Relaxed structures from a DFT study of Mo(PF2)2(PF3) adsorbed on Mo(110)

They can include metastable forms and reference structures, such as a clean host or a free molecule. Learned potentials proposed many of the starting structures, and made any amorphous part.

A slab (F7Mo101P3), relaxed in rev-vdW-DF2 with the first 50 atoms held:
111
Lattice="13.6343 0 0 -4.5448 12.8545 0 0 0 25" pbc="T T F"
Mo 0 0 6
Mo 2.727 0 6
Mo 5.454 0 6
Mo 8.181 0 6
Mo 10.907 0 6
Mo -0.909 2.571 6
Mo 1.818 2.571 6
Mo 4.545 2.571 6
Mo 7.272 2.571 6
Mo 9.998 2.571 6
Mo -1.818 5.142 6
Mo 0.909 5.142 6
Mo 3.636 5.142 6
Mo 6.363 5.142 6
Mo 9.089 5.142 6
Mo -2.727 7.713 6
Mo 0 7.713 6
Mo 2.727 7.713 6
Mo 5.454 7.713 6
Mo 8.181 7.713 6
Mo -3.636 10.284 6
Mo -0.909 10.284 6
Mo 1.818 10.284 6
Mo 4.545 10.284 6
Mo 7.272 10.284 6
Mo 0.909 1.286 8.226
Mo 3.636 1.286 8.226
Mo 6.363 1.286 8.226
Mo 9.089 1.286 8.226
Mo 11.816 1.286 8.226
Mo 0 3.856 8.226
Mo 2.727 3.856 8.226
Mo 5.454 3.856 8.226
Mo 8.181 3.856 8.226
Mo 10.907 3.856 8.226
Mo -0.909 6.427 8.226
Mo 1.818 6.427 8.226
Mo 4.545 6.427 8.226
Mo 7.272 6.427 8.226
Mo 9.999 6.427 8.226
Mo -1.818 8.998 8.226
Mo 0.909 8.998 8.226
Mo 3.636 8.998 8.226
Mo 6.363 8.998 8.226
Mo 9.089 8.998 8.226
Mo -2.727 11.569 8.226
Mo 0 11.569 8.226
Mo 2.727 11.569 8.226
Mo 5.454 11.569 8.226
Mo 8.181 11.569 8.226
Mo 7.257 2.557 10.444
Mo 9.97 2.552 10.428
Mo -2.709 7.721 10.447
Mo 0.024 7.742 10.41
Mo 0 0 10.454
Mo 2.722 0.009 10.463
Mo 1.8 2.588 10.473
Mo 4.532 2.575 10.454
Mo 12.716 2.577 10.469
Mo 3.64 5.14 10.466
Mo 6.362 5.133 10.454
Mo 9.091 5.149 10.459
Mo 11.809 5.137 10.454
Mo 0.906 5.15 10.471
Mo 2.737 7.706 10.459
Mo 5.468 7.707 10.472
Mo 8.215 7.712 10.457
Mo -3.638 10.288 10.459
Mo -0.912 10.295 10.461
Mo 1.827 10.294 10.459
Mo 4.549 10.28 10.458
Mo 7.275 10.278 10.457
Mo 3.636 12.847 10.457
Mo 0.901 12.852 10.464
Mo 6.363 12.853 10.459
Mo 0.896 1.297 12.599
Mo 3.608 1.275 12.589
Mo 6.348 1.265 12.562
Mo 9.09 1.279 12.618
Mo 11.842 1.27 12.578
Mo 5.433 3.838 12.626
Mo 8.15 3.814 12.597
Mo 10.861 3.799 12.634
Mo 2.684 3.87 12.59
Mo 1.844 6.426 12.598
Mo -0.864 6.484 12.599
Mo 4.563 6.465 12.605
Mo -1.826 9.01 12.575
Mo 0.917 9.008 12.575
Mo 3.639 9.013 12.592
Mo 6.358 9.016 12.598
Mo 9.091 8.98 12.604
Mo 5.458 11.549 12.585
Mo -2.736 11.579 12.604
Mo -0.005 11.571 12.592
Mo 2.729 11.558 12.601
Mo 8.189 11.571 12.592
Mo -0.049 3.876 12.693
Mo 7.289 6.434 12.712
Mo 10.044 6.448 12.693
P -1.813 5.187 14.342
Mo 8.981 5.144 14.767
P 6.663 5.491 14.799
F 5.586 4.151 14.914
F 9.428 1.559 15.024
P 8.781 2.967 15.59
F 7.367 2.321 15.891
F -1.415 5.102 15.913
F 5.916 6.223 16.023
F 9.381 5.999 16.433
F 9.393 2.773 17.039

A slab (F7Mo101P3), relaxed in rev-vdW-DF2 with the first 50 atoms held:
111
Lattice="13.6343 0 0 -4.5448 12.8545 0 0 0 25" pbc="T T F"
Mo 0 0 6
Mo 2.727 0 6
Mo 5.454 0 6
Mo 8.181 0 6
Mo 10.907 0 6
Mo -0.909 2.571 6
Mo 1.818 2.571 6
Mo 4.545 2.571 6
Mo 7.272 2.571 6
Mo 9.998 2.571 6
Mo -1.818 5.142 6
Mo 0.909 5.142 6
Mo 3.636 5.142 6
Mo 6.363 5.142 6
Mo 9.089 5.142 6
Mo -2.727 7.713 6
Mo 0 7.713 6
Mo 2.727 7.713 6
Mo 5.454 7.713 6
Mo 8.181 7.713 6
Mo -3.636 10.284 6
Mo -0.909 10.284 6
Mo 1.818 10.284 6
Mo 4.545 10.284 6
Mo 7.272 10.284 6
Mo 0.909 1.286 8.226
Mo 3.636 1.286 8.226
Mo 6.363 1.286 8.226
Mo 9.089 1.286 8.226
Mo 11.816 1.286 8.226
Mo 0 3.856 8.226
Mo 2.727 3.856 8.226
Mo 5.454 3.856 8.226
Mo 8.181 3.856 8.226
Mo 10.907 3.856 8.226
Mo -0.909 6.427 8.226
Mo 1.818 6.427 8.226
Mo 4.545 6.427 8.226
Mo 7.272 6.427 8.226
Mo 9.999 6.427 8.226
Mo -1.818 8.998 8.226
Mo 0.909 8.998 8.226
Mo 3.636 8.998 8.226
Mo 6.363 8.998 8.226
Mo 9.089 8.998 8.226
Mo -2.727 11.569 8.226
Mo 0 11.569 8.226
Mo 2.727 11.569 8.226
Mo 5.454 11.569 8.226
Mo 8.181 11.569 8.226
Mo 4.529 2.545 10.444
Mo 6.34 5.122 10.415
Mo 5.48 7.722 10.442
Mo 8.189 7.721 10.434
Mo -3.61 10.319 10.411
Mo -0.005 0.014 10.462
Mo 2.728 0.004 10.464
Mo 10.904 -0.001 10.454
Mo 1.808 2.572 10.454
Mo 7.263 2.564 10.46
Mo 9.991 2.581 10.462
Mo 12.717 2.583 10.463
Mo 0.907 5.145 10.468
Mo 3.629 5.127 10.453
Mo 9.076 5.145 10.479
Mo 11.794 5.156 10.471
Mo -2.726 7.715 10.466
Mo 0.002 7.707 10.456
Mo 2.74 7.708 10.472
Mo -0.897 10.284 10.457
Mo 1.827 10.278 10.456
Mo 4.561 10.269 10.467
Mo 7.278 10.289 10.467
Mo 0.915 12.847 10.455
Mo 3.638 12.853 10.457
Mo 0.891 1.289 12.587
Mo 3.631 1.269 12.569
Mo 6.373 1.273 12.628
Mo 9.112 1.284 12.576
Mo 11.811 1.293 12.595
Mo 2.716 3.834 12.623
Mo 5.433 3.8 12.602
Mo -0.033 3.869 12.582
Mo 10.868 3.884 12.609
Mo -0.918 6.439 12.606
Mo 7.235 6.363 12.624
Mo 1.804 6.467 12.605
Mo -1.795 9.002 12.596
Mo 0.911 9.003 12.59
Mo 3.653 8.998 12.606
Mo 9.143 9.067 12.566
Mo 2.745 11.546 12.578
Mo -2.724 11.573 12.571
Mo 0.01 11.562 12.591
Mo 5.468 11.566 12.597
Mo 8.172 11.593 12.597
Mo 8.158 3.838 12.651
Mo 4.516 6.414 12.688
Mo 9.988 6.449 12.705
Mo 6.392 8.988 12.676
P 8.186 7.768 14.278
Mo 6.323 5.049 14.828
P 4.015 5.454 14.764
F 2.881 4.188 14.942
F 6.671 1.492 14.991
P 5.953 2.885 15.53
F 4.528 2.204 15.689
F 8.206 7.955 15.877
F 3.444 6.181 16.088
F 7.398 5.393 16.352
F 6.422 2.639 17.026

A slab (F7Mo101P3), relaxed in rev-vdW-DF2 with the first 50 atoms held:
111
Lattice="13.6343 0 0 -4.5448 12.8545 0 0 0 25" pbc="T T F"
Mo 0 0 6
Mo 2.727 0 6
Mo 5.454 0 6
Mo 8.181 0 6
Mo 10.907 0 6
Mo -0.909 2.571 6
Mo 1.818 2.571 6
Mo 4.545 2.571 6
Mo 7.272 2.571 6
Mo 9.998 2.571 6
Mo -1.818 5.142 6
Mo 0.909 5.142 6
Mo 3.636 5.142 6
Mo 6.363 5.142 6
Mo 9.089 5.142 6
Mo -2.727 7.713 6
Mo 0 7.713 6
Mo 2.727 7.713 6
Mo 5.454 7.713 6
Mo 8.181 7.713 6
Mo -3.636 10.284 6
Mo -0.909 10.284 6
Mo 1.818 10.284 6
Mo 4.545 10.284 6
Mo 7.272 10.284 6
Mo 0.909 1.286 8.226
Mo 3.636 1.286 8.226
Mo 6.363 1.286 8.226
Mo 9.089 1.286 8.226
Mo 11.816 1.286 8.226
Mo 0 3.856 8.226
Mo 2.727 3.856 8.226
Mo 5.454 3.856 8.226
Mo 8.181 3.856 8.226
Mo 10.907 3.856 8.226
Mo -0.909 6.427 8.226
Mo 1.818 6.427 8.226
Mo 4.545 6.427 8.226
Mo 7.272 6.427 8.226
Mo 9.999 6.427 8.226
Mo -1.818 8.998 8.226
Mo 0.909 8.998 8.226
Mo 3.636 8.998 8.226
Mo 6.363 8.998 8.226
Mo 9.089 8.998 8.226
Mo -2.727 11.569 8.226
Mo 0 11.569 8.226
Mo 2.727 11.569 8.226
Mo 5.454 11.569 8.226
Mo 8.181 11.569 8.226
Mo 9.976 2.561 10.436
Mo 12.697 2.558 10.434
Mo -2.711 7.724 10.44
Mo 0.013 7.72 10.443
Mo 0.006 0.001 10.453
Mo 2.729 0 10.455
Mo 5.453 0.004 10.461
Mo 1.813 2.576 10.467
Mo 4.543 2.579 10.459
Mo 7.266 2.571 10.453
Mo -1.819 5.143 10.467
Mo 0.908 5.148 10.463
Mo 3.629 5.147 10.469
Mo 6.371 5.139 10.468
Mo 9.094 5.125 10.465
Mo 2.729 7.711 10.457
Mo 5.454 7.705 10.458
Mo 8.183 7.709 10.464
Mo -0.913 10.287 10.457
Mo 1.82 10.289 10.461
Mo 4.544 10.28 10.461
Mo 7.271 10.283 10.456
Mo 9.995 10.284 10.455
Mo 3.633 12.847 10.462
Mo 6.367 12.847 10.461
Mo 0.925 1.273 12.592
Mo 3.64 1.274 12.597
Mo 6.347 1.272 12.587
Mo 9.094 1.281 12.561
Mo 11.837 1.266 12.585
Mo 2.737 3.825 12.613
Mo 8.172 3.832 12.644
Mo 5.428 3.857 12.587
Mo 1.82 6.437 12.649
Mo 4.565 6.428 12.592
Mo -0.907 6.487 12.6
Mo 7.272 6.471 12.609
Mo -1.829 9.004 12.592
Mo 0.906 9.016 12.565
Mo 3.646 9.012 12.591
Mo 6.36 9.01 12.594
Mo 9.075 9.026 12.6
Mo -2.725 11.58 12.597
Mo -0.001 11.577 12.603
Mo 2.731 11.569 12.598
Mo 5.454 11.562 12.605
Mo 8.181 11.556 12.596
Mo 0.026 3.836 12.674
Mo 10.916 3.809 12.667
Mo 9.979 6.476 12.697
Mo 11.706 5.057 14.646
P 0.459 4.904 14.745
P 9.353 5.481 14.752
F 8.241 4.164 14.932
F 1.556 6.247 14.937
F 12.499 1.902 15.865
F 1.192 4.163 15.987
F 8.689 6.225 16.024
P 11.548 3.157 16.079
F 10.188 2.354 16.18
F 11.799 3.326 17.636

A slab (F7Mo101P3), relaxed in rev-vdW-DF2 with the first 50 atoms held:
111
Lattice="13.6343 0 0 -4.5448 12.8545 0 0 0 25" pbc="T T F"
Mo 0 0 6
Mo 2.727 0 6
Mo 5.454 0 6
Mo 8.181 0 6
Mo 10.907 0 6
Mo -0.909 2.571 6
Mo 1.818 2.571 6
Mo 4.545 2.571 6
Mo 7.272 2.571 6
Mo 9.998 2.571 6
Mo -1.818 5.142 6
Mo 0.909 5.142 6
Mo 3.636 5.142 6
Mo 6.363 5.142 6
Mo 9.089 5.142 6
Mo -2.727 7.713 6
Mo 0 7.713 6
Mo 2.727 7.713 6
Mo 5.454 7.713 6
Mo 8.181 7.713 6
Mo -3.636 10.284 6
Mo -0.909 10.284 6
Mo 1.818 10.284 6
Mo 4.545 10.284 6
Mo 7.272 10.284 6
Mo 0.909 1.286 8.226
Mo 3.636 1.286 8.226
Mo 6.363 1.286 8.226
Mo 9.089 1.286 8.226
Mo 11.816 1.286 8.226
Mo 0 3.856 8.226
Mo 2.727 3.856 8.226
Mo 5.454 3.856 8.226
Mo 8.181 3.856 8.226
Mo 10.907 3.856 8.226
Mo -0.909 6.427 8.226
Mo 1.818 6.427 8.226
Mo 4.545 6.427 8.226
Mo 7.272 6.427 8.226
Mo 9.999 6.427 8.226
Mo -1.818 8.998 8.226
Mo 0.909 8.998 8.226
Mo 3.636 8.998 8.226
Mo 6.363 8.998 8.226
Mo 9.089 8.998 8.226
Mo -2.727 11.569 8.226
Mo 0 11.569 8.226
Mo 2.727 11.569 8.226
Mo 5.454 11.569 8.226
Mo 8.181 11.569 8.226
Mo 5.459 0.004 10.448
Mo 8.201 0.021 10.444
Mo 10.919 0.008 10.434
Mo 7.29 2.597 10.417
Mo -0.028 7.7 10.448
Mo 10.884 7.692 10.425
Mo -0.916 10.259 10.431
Mo -0.906 2.565 10.462
Mo 1.821 2.564 10.458
Mo 4.549 2.567 10.472
Mo 10.006 2.58 10.466
Mo -1.816 5.132 10.469
Mo 0.912 5.134 10.456
Mo 3.636 5.142 10.45
Mo 6.359 5.142 10.462
Mo 9.088 5.146 10.463
Mo 2.726 7.71 10.468
Mo 5.457 7.717 10.457
Mo 8.178 7.719 10.461
Mo -3.63 10.278 10.471
Mo 1.804 10.285 10.456
Mo 4.522 10.28 10.45
Mo 7.264 10.29 10.464
Mo -4.54 12.845 10.46
Mo -1.813 12.848 10.473
Mo 0.899 1.277 12.594
Mo 3.583 1.324 12.638
Mo 6.386 1.301 12.629
Mo 9.091 1.282 12.58
Mo 11.81 1.267 12.587
Mo -0.004 3.841 12.6
Mo 2.724 3.853 12.604
Mo 5.445 3.863 12.598
Mo 8.178 3.859 12.581
Mo 10.91 3.864 12.587
Mo -0.893 6.428 12.575
Mo 1.841 6.379 12.601
Mo 4.555 6.424 12.594
Mo 7.272 6.431 12.595
Mo 10.005 6.452 12.586
Mo 3.627 8.942 12.643
Mo 6.359 8.977 12.609
Mo 9.095 9.001 12.599
Mo -2.735 11.583 12.627
Mo 8.183 11.555 12.6
Mo -1.783 9.027 12.668
Mo 0.966 8.968 12.658
Mo 5.427 11.53 12.691
Mo -0.044 11.598 12.666
Mo 2.711 11.582 12.654
P 5.384 0.129 14.443
Mo 1.802 10.324 14.576
P -0.574 9.658 14.685
P 5.137 11.21 14.967
F 4.259 0.912 15.372
F 3.765 10.393 15.659
F -1.333 10.698 15.693
F -0.484 8.505 15.85
F 6.115 10.357 15.891
F 1.482 12.296 15.886
F 4.969 12.422 15.984
